Relaxed crystal structures

SiTe2 (P63mc), relaxed in r2SCAN+D4:
{"group": "P6_3mc", "cell": {"a": 3.789, "c": 13.518}, "sites": [["Si", "2b", "1/3", "2/3", 0], ["Te", "2a", 0, 0, 0.1187], ["Te", "2b", "1/3", "2/3", 0.3814]]}

GeTe2 (P63mc), relaxed in r2SCAN+D4:
{"group": "P6_3mc", "cell": {"a": 3.871, "c": 13.361}, "sites": [["Ge", "2b", "1/3", "2/3", 0], ["Te", "2a", 0, 0, 0.1269], ["Te", "2b", "1/3", "2/3", 0.3737]]}

WTe2 (P-62c), relaxed in r2SCAN+D4:
{"group": "P-62c", "cell": {"a": 9.373, "c": 15.025}, "sites": [["W", "2c", "1/3", "2/3", 0.25], ["W", "6h", 0.4777, 0.0958, 0.25], ["W", "6h", 0.7603, 0.9506, 0.25], ["Te", "4f", "1/3", "2/3", 0.6297], ["Te", "12i", 0.8104, 0.7608, 0.1309], ["Te", "12i", 0.096, 0.6193, 0.13]]}

WTe2 (P-62c), relaxed in r2SCAN+D4:
{"group": "P-62c", "cell": {"a": 12.775, "c": 15.024}, "sites": [["W", "2c", "1/3", "2/3", 0.25], ["W", "6h", 0.409, 0.9738, 0.25], ["W", "6h", 0.488, 0.2806, 0.25], ["W", "6h", 0.6407, 0.8966, 0.25], ["W", "6h", 0.8725, 0.8203, 0.25], ["Te", "4f", "1/3", "2/3", 0.6293], ["Te", "12i", 0.7437, 0.6416, 0.13], ["Te", "12i", 0.8201, 0.9476, 0.1304], ["Te", "12i", 0.9733, 0.5636, 0.1315], ["Te", "12i", 0.2057, 0.4878, 0.1299]]}

HfTe2 (P-3c1), relaxed in r2SCAN+D4:
{"group": "P-3c1", "cell": {"a": 10.571, "c": 14.47}, "sites": [["Hf", "2b", 0, 0, 0], ["Hf", "12g", 0.1425, 0.4293, -0.0005], ["Te", "4d", "1/3", "2/3", 0.1205], ["Te", "12g", 0.4761, 0.0956, 0.1206], ["Te", "12g", 0.7608, 0.9506, 0.1192]]}

HfTe2 (P-3c1), relaxed in r2SCAN+D4:
{"group": "P-3c1", "cell": {"a": 14.397, "c": 14.476}, "sites": [["Hf", "2b", 0, 0, 0], ["Hf", "12g", 0.0771, 0.3077, 0.0004], ["Hf", "12g", 0.1545, 0.6162, 0], ["Te", "4d", "1/3", "2/3", 0.1212], ["Te", "12g", 0.4101, 0.9738, 0.1188], ["Te", "12g", 0.4875, 0.2821, 0.1205], ["Te", "12g", 0.6415, 0.8978, 0.1205], ["Te", "12g", 0.8723, 0.8202, 0.1201]]}
